Relaxed structures from a DFT study of gaseous SnH(NH2); name: amidohydridotin

They can include metastable forms and fragments. An ion may have rearranged or come apart. Learned potentials proposed many of the starting structures.

The neutral form of SnH(NH2) (3 H, 1 N and 1 Sn atoms, singlet), relaxed in ωB97X-D3(BJ):
5
pbc="F F F"
Sn -0.534 -1.123 0.768
H 0.623 -1.925 -0.307
N -0.107 0.675 -0.011
H -0.544 1.53 0.296
H 0.562 0.843 -0.746

The cation of SnH(NH2) (3 H, 1 N and 1 Sn atoms, charge +1, doublet), relaxed in ωB97X-D3(BJ):
5
pbc="F F F"
Sn -0.45 -0.941 0.725
H 0.348 -2.312 0.046
N -0.046 0.76 -0.095
H -0.443 1.64 0.202
H 0.591 0.853 -0.877

The anion of SnH(NH2) (3 H, 1 N and 1 Sn atoms, charge -1, doublet), relaxed in ωB97X-D3(BJ):
5
pbc="F F F"
Sn -0.783 -0.962 0.801
H 0.321 -2.048 -0.12
N -0.149 0.75 -0.318
H -0.209 1.592 0.245
H 0.82 0.667 -0.607
